Relaxed point defects in AlTaO4 (C2/m)

Each is one defect in a periodic cell, named by the atoms that it adds and removes. Nearby atoms may have rearranged, and its site needn't be the most stable one. Unless it was free, the lattice is the bulk crystal's, which may come from another functional.

One interstitial Cu atom (Al16CuO64Ta16, charge +2, atomic moments summing to 1 μB), loosely relaxed in r2SCAN:
97
Lattice="1.9632 7.5566 -6.1511 1.9632 -7.5566 -6.1511 -10.1684 0 -6.1535" pbc="T T T"
Al -4.423 -0.008 -16.487
O -6.24 0.002 -16.217
O -4.31 0.001 -14.513
Al -3.943 -1.893 -14.296
Al -3.959 1.883 -14.285
O -5.885 -1.89 -14.138
O 0.189 -0.037 -14.108
O -5.895 1.894 -14.142
Ta -6.371 -3.779 -13.934
Ta -6.379 -0.004 -13.94
Ta -6.396 3.777 -13.943
O -3.785 -1.895 -12.485
O 2.277 0.006 -12.456
O -3.77 1.901 -12.478
O -0.483 1.89 -12.152
O -6.513 -3.78 -12.133
O -0.491 -1.91 -12.137
O -6.528 0.001 -12.142
O -6.546 3.777 -12.147
Ta -3.961 -5.671 -10.695
Ta -3.961 -1.888 -10.695
Ta -3.94 1.886 -10.677
Ta -3.94 5.668 -10.677
Ta 2.145 -0.009 -10.65
O -4.416 -3.78 -10.457
O 1.623 -1.893 -10.469
O -4.429 -0.002 -10.488
O 1.605 1.893 -10.469
O -4.424 3.777 -10.484
Al -6.371 -3.78 -10.328
Al -0.313 -1.906 -10.336
Al -6.386 0.005 -10.336
Al -0.32 1.785 -10.271
Al -6.382 3.777 -10.335
O -0.031 3.777 -10.236
O -6.009 -5.669 -10.119
O -8.191 -3.78 -10.075
O 0.027 -3.78 -10.067
O -6.009 -1.891 -10.118
O -8.203 -0.004 -10.066
O 0.038 -0.028 -10.081
O -6.01 1.888 -10.114
O -2.139 1.864 -10.056
O -8.2 3.777 -10.051
O -6.01 5.666 -10.113
O -2.139 5.69 -10.056
O -2.15 -5.671 -10.029
O -2.15 -1.888 -10.028
O -4.092 -5.72 -8.404
O -6.275 -3.78 -8.36
O 1.993 -3.78 -8.382
O -4.092 -1.839 -8.404
O -6.273 -0.003 -8.362
O 1.995 -0.006 -8.404
O -4.082 1.897 -8.402
O -0.191 1.905 -8.358
O -6.266 3.777 -8.36
O 1.961 3.777 -8.441
O -0.191 5.649 -8.358
O -4.082 5.657 -8.402
O -0.229 -5.652 -8.343
O -0.229 -1.907 -8.343
Al 0.194 -3.779 -8.119
Al -5.922 -1.885 -8.134
Al 0.202 -0.002 -8.099
Al -5.906 1.891 -8.145
Al 0.176 3.777 -8.05
O -7.858 -1.896 -7.991
O -1.775 0.035 -7.957
O -7.848 1.888 -7.987
O -1.76 3.777 -7.988
Ta -2.297 -5.772 -7.915
O -1.923 -3.78 -7.899
Ta -2.297 -1.787 -7.915
Ta -8.342 0.002 -7.789
Ta -2.309 1.922 -7.789
Ta -2.308 5.633 -7.789
O 0.247 -3.78 -6.309
O -5.734 -1.903 -6.327
O 0.314 -0.008 -6.305
O -5.748 1.893 -6.334
O 0.334 3.778 -6.282
Cu -2.446 -3.78 -5.974
O -2.446 -1.893 -6.001
O -8.491 -0.004 -5.991
O -2.454 1.908 -5.986
Ta 0.203 -3.78 -4.484
Ta 0.182 0.005 -4.499
Ta 0.183 3.777 -4.477
O -0.358 -1.895 -4.318
O -6.392 -0.001 -4.337
O -0.34 1.89 -4.319
Al -2.277 1.904 -4.185
Al -2.283 -1.788 -4.12
O -1.926 0.025 -3.93
O 0.032 0.003 -2.253
Al -1.761 -0.001 -1.947

One interstitial Cu atom (Al32CuO128Ta32, charge +1), loosely relaxed in r2SCAN:
193
Lattice="12.1316 7.5566 0.0024 -12.1316 7.5566 -0.0024 8.2052 0 12.3046" pbc="T T T"
O 1.665 3.779 0.167
O -4.413 5.671 0.162
O 7.721 5.668 0.175
O -10.471 7.555 0.162
O 1.66 7.56 0.165
O -4.411 9.446 0.173
O 7.718 9.443 0.165
O 1.655 11.335 0.159
Ta -1.8 3.778 1.637
Ta -7.882 5.67 1.62
Ta 4.26 5.667 1.64
Ta -1.804 7.558 1.645
Ta 10.327 7.556 1.647
Ta -7.871 9.447 1.637
Ta 4.249 9.444 1.622
Ta -1.808 11.335 1.646
O 3.765 3.779 1.834
O -2.305 5.668 1.829
O 9.822 5.667 1.837
O -8.372 7.555 1.824
O 3.76 7.559 1.827
O -2.31 9.446 1.834
O 9.826 9.445 1.832
O 3.76 11.335 1.821
Al 1.811 3.779 1.977
Al -4.252 5.669 1.966
Al 7.872 5.668 1.985
Al -10.325 7.559 1.972
Al 1.807 7.555 1.975
Al -4.26 9.445 1.983
Al 7.88 9.444 1.969
Al 1.803 11.335 1.97
O 2.18 1.888 2.203
O -3.886 3.778 2.197
O -0.011 3.779 2.245
O 2.18 5.669 2.203
O -3.891 7.556 2.209
O -0.013 7.561 2.249
O 8.24 7.557 2.211
O 2.178 9.447 2.194
O -3.892 11.335 2.211
O -0.016 11.335 2.249
O 2.178 13.223 2.194
O -6.083 5.674 2.253
O 6.051 5.68 2.257
O 12.119 7.553 2.251
O -6.081 9.433 2.254
O 6.049 9.439 2.256
O 4.116 1.886 3.91
O -1.946 3.778 3.906
O 1.928 3.778 3.949
O -4.141 5.67 3.944
O 4.116 5.67 3.91
O -1.947 7.558 3.91
O 10.184 7.555 3.912
O 4.115 9.445 3.891
O 7.991 9.443 3.947
O -1.95 11.335 3.912
O 1.93 11.335 3.943
O 4.115 13.225 3.891
O 7.986 5.671 3.958
O 1.93 7.562 3.952
O 14.061 7.552 3.954
O -4.146 9.442 3.956
Al 2.294 1.889 4.176
Al 8.36 3.778 4.182
Al 2.295 5.668 4.176
Al -3.764 7.559 4.178
Al 8.368 7.553 4.181
Al 2.287 9.448 4.172
Al 8.374 11.335 4.167
Al 2.287 13.222 4.171
O 0.346 1.887 4.32
O 6.404 3.778 4.326
O 0.346 5.669 4.32
O 0.35 9.448 4.33
O 6.429 11.335 4.276
O 0.35 13.222 4.329
O -5.728 7.547 4.361
O 6.404 7.566 4.364
Ta 5.905 1.896 4.519
Ta -0.152 3.778 4.511
Ta 5.905 5.66 4.519
Ta -0.155 7.556 4.515
Ta 11.976 7.558 4.517
Ta 5.911 9.439 4.457
Ta -0.16 11.335 4.517
Ta 5.91 13.23 4.457
O 2.443 1.89 5.985
O 8.503 3.778 5.99
O 2.443 5.666 5.985
O -3.626 7.549 5.988
O 8.508 7.561 5.99
O 2.478 9.484 5.989
O 8.484 11.335 5.983
O 2.477 13.186 5.989
O 5.761 1.894 6.322
O -0.301 3.779 6.314
O 5.761 5.663 6.322
O -0.3 7.56 6.318
O 11.831 7.555 6.32
O 5.671 9.546 6.319
O -0.297 11.335 6.321
O 5.67 13.124 6.318
Cu 4.847 11.334 6.431
Ta 2.297 1.893 7.787
Ta 8.363 3.778 7.795
Ta 2.297 5.664 7.787
Ta -3.765 7.563 7.792
Ta 8.368 7.55 7.794
Ta 2.286 9.443 7.799
Ta 8.362 11.335 7.79
Ta 2.286 13.227 7.799
O 7.862 1.887 7.984
O 1.796 3.779 7.981
O 7.862 5.669 7.984
O 1.798 7.558 7.972
O 13.929 7.556 7.975
O 7.835 9.445 7.964
O 1.798 11.335 7.994
O 7.834 13.224 7.964
Al 5.907 1.897 8.131
Al -0.155 3.779 8.121
Al 5.907 5.659 8.131
Al -0.156 7.554 8.126
Al 11.976 7.56 8.128
Al -0.16 11.335 8.131
Al 5.923 9.4 8.169
Al 5.923 13.269 8.169
O 0.213 5.668 8.349
O -5.861 7.562 8.347
O 6.271 7.55 8.35
O 4.087 1.891 8.399
O 6.279 3.778 8.357
O 10.153 3.778 8.398
O 4.087 5.666 8.399
O 12.346 5.668 8.355
O -1.977 7.553 8.392
O 10.155 7.56 8.394
O 0.215 9.446 8.352
O 12.345 9.446 8.352
O 4.09 9.457 8.399
O 6.253 11.335 8.354
O 10.15 11.335 8.384
O 4.09 13.213 8.399
O 8.211 11.335 10.043
O 6.026 1.89 10.103
O 8.218 3.778 10.06
O 12.093 3.778 10.104
O 2.15 5.669 10.055
O 6.026 5.667 10.103
O 14.285 5.671 10.061
O -3.915 7.552 10.052
O -0.041 7.556 10.097
O 8.216 7.56 10.054
O 12.091 7.557 10.1
O 2.153 9.442 10.058
O 6.029 9.441 10.11
O 14.281 9.444 10.057
O 12.085 11.335 10.096
O 6.029 13.228 10.11
Al 6.396 3.778 10.332
Al 0.327 5.667 10.316
Al 12.46 5.668 10.333
Al 6.398 7.546 10.341
Al 18.529 7.567 10.344
Al 0.328 9.445 10.33
Al 12.459 9.446 10.319
Al 6.393 11.335 10.342
O 4.442 3.778 10.475
O -1.626 5.666 10.466
O 10.509 5.668 10.474
O 4.444 7.558 10.475
O 16.576 7.555 10.477
O -1.623 9.445 10.471
O 10.506 9.447 10.469
O 4.446 11.335 10.483
Ta 10.009 3.778 10.668
Ta 3.939 5.666 10.662
Ta 16.071 5.669 10.68
Ta -2.122 7.557 10.663
Ta 10.01 7.556 10.666
Ta 3.94 9.444 10.677
Ta 16.071 9.447 10.665
Ta 10.007 11.335 10.661
O 6.545 3.778 12.139
O 0.476 5.666 12.127
O 12.612 5.668 12.141
O 6.546 7.555 12.146
O 18.677 7.557 12.148
O 0.481 9.444 12.139
O 12.608 9.447 12.129
O 6.546 11.334 12.146

One interstitial Zn atom (Al32O128Ta32Zn, charge +2), relaxed in r2SCAN:
193
Lattice="12.1316 7.5566 0.0024 -12.1316 7.5566 -0.0024 8.2052 0 12.3046" pbc="T T T"
O 1.668 3.779 0.17
O -4.412 5.673 0.158
O 7.718 5.669 0.181
O -10.468 7.551 0.159
O 1.664 7.565 0.163
O -4.415 9.444 0.179
O 7.72 9.441 0.161
O 1.655 11.336 0.155
Ta -1.79 3.778 1.631
Ta -7.869 5.668 1.612
Ta 4.269 5.668 1.645
Ta -1.79 7.562 1.641
Ta 10.341 7.551 1.643
Ta -7.863 9.446 1.642
Ta 4.264 9.446 1.615
Ta -1.798 11.335 1.647
O 3.772 3.779 1.833
O -2.292 5.671 1.826
O 9.829 5.665 1.838
O -8.359 7.55 1.83
O 3.773 7.564 1.833
O -2.303 9.448 1.836
O 9.84 9.442 1.828
O 3.773 11.335 1.806
Al 1.819 3.779 1.977
Al -4.238 5.672 1.96
Al 7.88 5.669 1.991
Al -10.311 7.551 1.972
Al 1.821 7.563 1.975
Al -4.252 9.444 1.989
Al 7.894 9.44 1.962
Al 1.812 11.335 1.96
O 2.189 1.878 2.209
O -3.873 3.778 2.196
O -0.001 3.779 2.241
O 2.189 5.679 2.209
O -3.88 7.556 2.214
O 8.252 7.556 2.216
O 2.197 9.446 2.194
O -3.881 11.334 2.218
O 2.197 13.225 2.193
O -6.069 5.681 2.261
O 6.058 5.692 2.263
O 12.135 7.533 2.26
O 0.004 7.581 2.259
O -6.073 9.42 2.261
O 6.063 9.431 2.263
O -0.006 11.334 2.267
O 4.126 1.886 3.908
O -1.93 3.778 3.9
O 1.936 3.779 3.944
O -4.126 5.674 3.947
O 4.127 5.671 3.908
O 10.199 7.542 3.908
O -1.933 7.571 3.906
O 8.007 9.438 3.949
O 4.139 9.488 3.895
O -1.936 11.334 3.927
O 1.954 11.336 3.919
O 4.138 13.182 3.894
O 7.991 5.673 3.962
O 14.091 7.535 3.986
O 1.961 7.579 3.985
O -4.141 9.438 3.96
Al 2.308 1.889 4.174
Al 8.369 3.778 4.187
Al 2.308 5.668 4.174
Al 8.386 7.546 4.184
Al -3.746 7.566 4.182
Al 2.31 9.465 4.174
O 6.432 11.334 4.241
Al 8.395 11.334 4.159
Al 2.308 13.207 4.174
O 0.359 1.881 4.32
O 6.411 3.777 4.32
O 0.36 5.676 4.32
O -5.725 7.536 4.416
O 6.408 7.575 4.415
Ta 5.947 9.444 4.45
O 0.41 9.454 4.394
O 0.407 13.217 4.391
Ta 5.945 13.223 4.449
Ta 5.91 1.901 4.523
Ta -0.136 3.779 4.506
Ta 5.911 5.654 4.523
Ta -0.144 7.557 4.513
Ta 11.988 7.557 4.515
Ta -0.147 11.335 4.527
O 2.454 1.908 5.981
O 8.499 3.777 5.994
O 2.455 5.648 5.981
O -3.608 7.552 5.986
O 8.523 7.56 5.989
O 2.661 9.771 6.026
O 8.493 11.334 5.968
O 2.653 12.908 6.025
Zn 4.112 11.333 6.161
O 5.753 1.909 6.322
O -0.292 3.779 6.308
O 5.753 5.649 6.321
O -0.317 7.561 6.314
O 11.815 7.554 6.316
O 5.556 9.762 6.278
O -0.29 11.336 6.334
O 5.548 12.9 6.277
Ta 2.296 1.903 7.779
Ta 8.343 3.778 7.796
Ta 2.296 5.655 7.779
Ta -3.781 7.557 7.787
Ta 8.351 7.556 7.789
Ta 8.354 11.335 7.775
O 13.932 7.538 7.889
O 1.802 7.578 7.883
Ta 2.26 9.447 7.853
O 7.8 9.453 7.913
Ta 2.259 13.225 7.851
O 7.798 13.217 7.91
O 7.847 1.881 7.982
O 1.796 3.779 7.983
O 7.847 5.675 7.983
Al 5.899 1.889 8.128
Al -0.162 3.779 8.115
Al 5.899 5.667 8.128
Al -0.179 7.547 8.118
Al 11.952 7.567 8.121
Al 5.9 9.461 8.132
Al -0.188 11.335 8.143
O 1.769 11.336 8.061
Al 5.898 13.206 8.131
O 0.216 5.675 8.34
O -5.886 7.534 8.315
O 6.247 7.578 8.319
O 12.347 9.439 8.342
O 4.08 1.886 8.394
O 6.27 3.778 8.358
O 10.136 3.778 8.403
O 4.081 5.67 8.394
O 12.331 5.676 8.356
O -1.992 7.543 8.394
O 10.14 7.571 8.397
O 0.2 9.438 8.353
O 4.069 9.495 8.407
O 6.252 11.334 8.382
O 10.142 11.336 8.375
O 4.067 13.175 8.406
O 2.148 5.693 10.039
O 14.276 5.682 10.042
O -3.929 7.533 10.041
O 8.203 7.579 10.045
O 2.144 9.432 10.038
O 14.28 9.422 10.042
O 8.212 11.336 10.035
O 6.017 1.878 10.093
O 8.208 3.778 10.061
O 12.08 3.779 10.106
O 6.018 5.678 10.094
O -0.045 7.557 10.086
O 12.087 7.558 10.089
O 6.01 9.445 10.107
O 12.087 11.336 10.084
O 6.01 13.224 10.106
Al 6.387 3.778 10.326
Al 0.327 5.67 10.311
Al 12.444 5.673 10.343
Al 6.386 7.561 10.329
Al 18.517 7.551 10.33
Al 0.312 9.441 10.34
Al 12.458 9.445 10.314
Al 6.395 11.335 10.343
O 4.434 3.778 10.469
O -1.622 5.665 10.464
O 10.499 5.672 10.477
O 16.565 7.549 10.47
O 4.433 7.563 10.469
O -1.633 9.442 10.474
O 10.509 9.449 10.467
O 4.435 11.335 10.499
Ta 9.997 3.779 10.672
Ta 3.938 5.668 10.657
Ta 16.074 5.667 10.69
Ta -2.135 7.551 10.659
Ta 9.997 7.562 10.662
Ta 3.944 9.445 10.688
Ta 16.069 9.445 10.66
Ta 10.004 11.335 10.656
O 6.538 3.778 12.132
O 0.489 5.668 12.121
O 12.619 5.672 12.144
O 18.673 7.549 12.142
O 6.542 7.563 12.141
O 0.488 9.442 12.141
O 12.62 9.445 12.123
O 6.553 11.334 12.148

One interstitial Zn atom (Al32O128Ta32Zn), loosely relaxed in r2SCAN:
193
Lattice="12.1316 7.5566 0.0024 -12.1316 7.5566 -0.0024 8.2052 0 12.3046" pbc="T T T"
O 1.649 3.779 0.18
O -4.43 5.649 0.18
O 7.718 5.663 0.173
O -10.471 7.554 0.168
O 1.66 7.56 0.171
O -4.413 9.451 0.171
O 7.702 9.465 0.183
O 1.656 11.335 0.165
Ta -7.893 5.668 1.639
Ta 4.249 5.667 1.638
Ta -7.882 9.446 1.635
Ta 4.239 9.445 1.641
Ta -1.825 11.335 1.643
Ta -1.815 3.778 1.65
Ta -1.818 7.554 1.652
Ta 10.314 7.56 1.654
O 3.759 3.778 1.837
O -2.324 5.665 1.842
O 9.809 5.67 1.84
O -8.381 7.554 1.837
O 3.751 7.559 1.839
O -2.322 9.443 1.838
O 9.807 9.448 1.844
O 3.746 11.335 1.846
Al 1.799 3.778 1.985
Al -4.272 5.665 1.982
Al 7.858 5.67 1.98
Al 1.792 7.546 1.976
Al -10.339 7.567 1.974
Al -4.274 9.443 1.977
Al 7.86 9.448 1.984
Al 1.789 11.335 1.978
O 2.171 1.894 2.204
O -3.906 3.778 2.219
O 2.171 5.663 2.204
O -0.027 7.545 2.246
O -3.909 7.552 2.217
O 8.223 7.561 2.22
O 12.104 7.568 2.248
O 2.164 9.445 2.201
O -3.91 11.335 2.21
O -0.031 11.335 2.237
O 2.164 13.225 2.201
O -0.025 3.778 2.254
O -6.101 5.67 2.272
O 6.038 5.681 2.259
O -6.094 9.432 2.256
O 6.031 9.443 2.275
O 4.105 1.886 3.915
O -1.962 3.778 3.919
O 4.105 5.67 3.915
O -1.962 7.549 3.915
O 1.906 7.55 3.932
O 10.17 7.564 3.917
O 14.037 7.564 3.935
O 4.095 9.451 3.938
O -1.975 11.335 3.901
O 4.095 13.219 3.938
O 1.917 3.778 3.955
O -4.158 5.667 3.96
O 7.972 5.671 3.96
O -4.16 9.442 3.958
O 7.974 9.446 3.963
O 1.905 11.335 3.957
Al 2.283 1.889 4.185
Al 8.342 3.778 4.181
Al 2.283 5.667 4.185
Al -3.779 7.559 4.187
Al 8.353 7.554 4.189
Al 2.252 9.43 4.162
Al 8.352 11.335 4.185
Al 2.252 13.24 4.162
O 0.332 1.892 4.324
O 6.387 3.778 4.326
O 0.332 5.665 4.325
O 0.3 9.446 4.287
O 6.39 11.335 4.318
O 0.299 13.224 4.287
O -5.741 7.549 4.364
O 6.391 7.564 4.367
Ta 5.893 1.894 4.525
Ta -0.166 3.778 4.522
Ta 5.893 5.662 4.525
Ta -0.17 7.554 4.523
Ta 11.962 7.56 4.525
Ta 5.898 9.439 4.498
Ta -0.187 11.335 4.514
Ta 5.898 13.231 4.498
O 2.435 1.877 5.991
O 8.486 3.777 5.989
O 2.435 5.678 5.991
O -3.63 7.552 5.995
O 8.504 7.558 5.998
O 2.307 9.339 5.959
O 8.481 11.335 5.995
O 2.305 13.331 5.959
O 5.756 1.895 6.329
O -0.308 3.779 6.325
O 5.756 5.662 6.329
O -0.307 7.553 6.321
O 11.822 7.562 6.324
O 5.707 9.546 6.337
O -0.36 11.336 6.31
O 5.708 13.125 6.337
Zn 4.275 11.333 6.701
Ta 2.297 1.865 7.799
Ta 8.344 3.778 7.795
Ta 2.297 5.691 7.799
Ta 8.38 7.549 7.806
Ta -3.752 7.564 7.804
Ta 2.33 9.526 7.767
Ta 8.358 11.335 7.802
Ta 2.33 13.144 7.767
O 7.862 1.888 7.987
O 1.804 3.778 7.987
O 7.862 5.668 7.987
O 13.953 7.533 8.003
O 1.822 7.58 8.001
O 7.851 9.443 7.983
O 1.627 11.335 8.04
O 7.851 13.226 7.983
Al 5.905 1.893 8.142
Al -0.14 3.778 8.132
Al 5.905 5.663 8.142
Al 12.007 7.539 8.135
Al -0.124 7.574 8.132
Al -0.212 11.335 8.132
Al 5.928 9.385 8.178
Al 5.927 13.284 8.178
O 4.09 1.88 8.416
O 6.273 3.778 8.359
O 10.124 3.778 8.411
O 0.22 5.675 8.361
O 4.09 5.676 8.416
O 12.335 5.674 8.361
O 6.294 7.541 8.365
O -5.838 7.572 8.363
O -1.963 7.555 8.401
O 10.168 7.558 8.404
O 0.203 9.44 8.358
O 12.351 9.438 8.364
O 6.235 11.335 8.356
O 10.152 11.335 8.39
O 4.12 9.272 8.466
O 4.12 13.398 8.466
O 6.032 1.894 10.114
O 8.208 3.778 10.066
O 12.059 3.778 10.126
O 14.286 5.627 10.061
O 2.15 5.667 10.075
O 6.032 5.662 10.114
O -3.907 7.557 10.061
O -0.035 7.557 10.118
O 8.225 7.555 10.064
O 12.096 7.556 10.12
O 6.046 9.438 10.125
O 14.282 9.446 10.077
O 2.154 9.485 10.058
O 8.211 11.335 10.051
O 12.089 11.335 10.107
O 6.046 13.231 10.125
Al 6.394 3.778 10.342
Al 0.33 5.669 10.328
Al 12.462 5.658 10.321
Al 12.462 9.444 10.33
Al 0.33 9.454 10.319
Al 6.388 11.335 10.339
Al 6.405 7.542 10.355
Al 18.537 7.57 10.357
O 4.444 11.335 10.449
O 4.449 3.778 10.486
O -1.622 5.664 10.475
O 10.5 5.667 10.483
O 4.462 7.544 10.535
O 16.594 7.569 10.538
O -1.632 9.445 10.48
O 10.509 9.449 10.477
Ta 10 3.778 10.681
Ta 3.938 5.665 10.678
Ta 16.07 5.675 10.669
Ta -2.112 7.558 10.668
Ta 10.019 7.555 10.67
Ta 3.938 9.437 10.666
Ta 16.07 9.447 10.681
Ta 10.008 11.335 10.664
O 0.469 5.66 12.146
O 12.605 5.67 12.141
O 0.473 9.442 12.139
O 12.601 9.452 12.148
O 6.53 11.335 12.144
O 6.538 3.778 12.153
O 6.562 7.545 12.158
O 18.694 7.567 12.161

One interstitial Zn atom (Al32O128Ta32Zn, charge +1, atomic moments summing to 0.7 μB), loosely relaxed in r2SCAN:
193
Lattice="12.1316 7.5566 0.0024 -12.1316 7.5566 -0.0024 8.2052 0 12.3046" pbc="T T T"
O 1.658 3.779 0.171
O -4.421 5.667 0.167
O 7.718 5.666 0.175
O -10.473 7.554 0.165
O 1.659 7.561 0.168
O -4.413 9.448 0.172
O 7.71 9.447 0.169
O 1.652 11.335 0.16
Ta -1.806 3.778 1.641
Ta -7.887 5.669 1.627
Ta 4.256 5.667 1.641
Ta -1.81 7.557 1.647
Ta 10.322 7.556 1.65
Ta -7.876 9.447 1.638
Ta 4.245 9.444 1.63
Ta -1.815 11.335 1.645
O 3.763 3.779 1.835
O -2.313 5.667 1.832
O 9.816 5.668 1.838
O -8.375 7.554 1.831
O 3.757 7.56 1.833
O -2.316 9.445 1.836
O 9.818 9.446 1.834
O 3.755 11.335 1.832
Al 1.806 3.778 1.98
Al -4.258 5.668 1.969
Al 7.866 5.668 1.985
Al -10.331 7.563 1.973
Al 1.801 7.55 1.976
Al -4.266 9.445 1.982
Al 7.874 9.445 1.971
Al 1.797 11.335 1.973
O 2.177 1.89 2.203
O -3.897 3.778 2.204
O -0.016 3.779 2.247
O 2.177 5.667 2.203
O -3.899 7.555 2.213
O -0.019 7.556 2.247
O 8.233 7.558 2.216
O 12.113 7.558 2.249
O 2.175 9.446 2.198
O -3.899 11.335 2.211
O -0.022 11.335 2.244
O 2.175 13.224 2.198
O -6.089 5.672 2.263
O 6.046 5.682 2.26
O -6.086 9.432 2.257
O 6.043 9.441 2.265
O 4.111 1.887 3.913
O -1.953 3.778 3.909
O -4.146 5.668 3.948
O 4.111 5.67 3.913
O -1.952 7.555 3.911
O 1.92 7.557 3.944
O 10.179 7.558 3.913
O 14.052 7.557 3.946
O 4.112 9.449 3.919
O -1.959 11.335 3.908
O 4.111 13.221 3.919
O 1.923 3.778 3.951
O 7.981 5.67 3.96
O -4.151 9.443 3.957
O 7.986 9.445 3.951
O 1.922 11.335 3.951
Al 2.289 1.89 4.179
Al 8.355 3.778 4.183
Al 2.289 5.667 4.179
Al -3.766 7.562 4.182
Al 8.366 7.55 4.184
Al 2.272 9.439 4.165
Al 8.365 11.335 4.171
Al 2.272 13.231 4.165
O 0.339 1.889 4.321
O 6.398 3.778 4.326
O 0.339 5.668 4.321
O 0.332 9.447 4.313
O 6.4 11.335 4.3
O 0.331 13.223 4.313
O -5.731 7.549 4.367
O 6.401 7.564 4.37
Ta 5.899 1.899 4.521
Ta -0.158 3.778 4.515
Ta 5.899 5.657 4.521
Ta -0.161 7.555 4.518
Ta 11.971 7.559 4.521
Ta 5.917 9.433 4.463
Ta -0.169 11.335 4.516
Ta 5.916 13.236 4.464
O 2.436 1.884 5.988
O 8.497 3.778 5.991
O 2.436 5.672 5.988
O -3.627 7.549 5.99
O 8.507 7.562 5.993
O 2.406 9.414 5.98
O 8.485 11.334 5.983
O 2.404 13.256 5.98
O 5.757 1.896 6.324
O -0.306 3.779 6.317
O 5.757 5.662 6.324
O -0.303 7.557 6.32
O 11.828 7.557 6.323
O 5.706 9.583 6.321
O -0.317 11.336 6.318
O 5.705 13.086 6.321
Zn 4.523 11.333 6.613
Ta 2.293 1.888 7.792
Ta 8.356 3.778 7.795
Ta 2.293 5.669 7.792
Ta 8.371 7.547 7.798
Ta -3.761 7.565 7.796
Ta 2.284 9.455 7.794
Ta 8.361 11.335 7.79
Ta 2.284 13.215 7.794
O 7.859 1.888 7.985
O 1.796 3.779 7.983
O 7.86 5.668 7.985
O 1.799 7.563 7.99
O 13.93 7.551 7.992
O 7.843 9.445 7.974
O 1.739 11.335 8.008
O 7.842 13.224 7.974
Al 5.904 1.898 8.134
Al -0.155 3.779 8.124
Al 5.904 5.658 8.134
Al -0.153 7.555 8.13
Al 11.979 7.558 8.132
Al -0.178 11.335 8.132
Al 5.934 9.388 8.172
Al 5.933 13.281 8.172
O -5.856 7.566 8.348
O 6.224 11.335 8.339
O 4.085 1.888 8.403
O 6.275 3.778 8.358
O 10.144 3.778 8.403
O 0.211 5.668 8.354
O 4.085 5.669 8.403
O 12.34 5.673 8.358
O 6.276 7.547 8.351
O -1.975 7.554 8.396
O 10.157 7.559 8.399
O 0.209 9.441 8.356
O 4.1 9.401 8.407
O 12.343 9.446 8.356
O 10.146 11.335 8.383
O 4.099 13.268 8.407
O 8.202 11.335 10.039
O 6.025 1.89 10.105
O 8.213 3.778 10.062
O 12.081 3.778 10.11
O 2.146 5.667 10.061
O 6.025 5.666 10.105
O 14.284 5.66 10.059
O -3.916 7.555 10.054
O -0.043 7.555 10.106
O 8.216 7.557 10.057
O 12.089 7.558 10.108
O 6.032 9.441 10.111
O 14.278 9.446 10.064
O 2.152 9.453 10.056
O 12.08 11.335 10.1
O 6.032 13.229 10.111
Al 6.394 3.778 10.335
Al 0.324 5.666 10.322
Al 12.457 5.666 10.333
Al 6.398 7.543 10.346
Al 18.529 7.569 10.348
Al 0.326 9.447 10.33
Al 12.455 9.447 10.324
Al 6.385 11.335 10.34
O 4.441 3.778 10.478
O -1.63 5.665 10.469
O 10.504 5.668 10.478
O 4.447 7.555 10.488
O 16.578 7.558 10.49
O -1.627 9.445 10.476
O 10.502 9.448 10.472
O 4.44 11.335 10.467
Ta 10.004 3.778 10.673
Ta 3.936 5.665 10.666
Ta 16.069 5.671 10.678
Ta -2.122 7.558 10.666
Ta 10.009 7.555 10.669
Ta 3.938 9.441 10.676
Ta 16.067 9.448 10.669
Ta 10 11.335 10.66
O 6.54 3.778 12.143
O 0.471 5.663 12.135
O 12.61 5.67 12.143
O 6.546 7.553 12.149
O 0.478 9.442 12.14
O 12.603 9.45 12.138
O 6.535 11.335 12.144
O 18.678 7.559 12.151
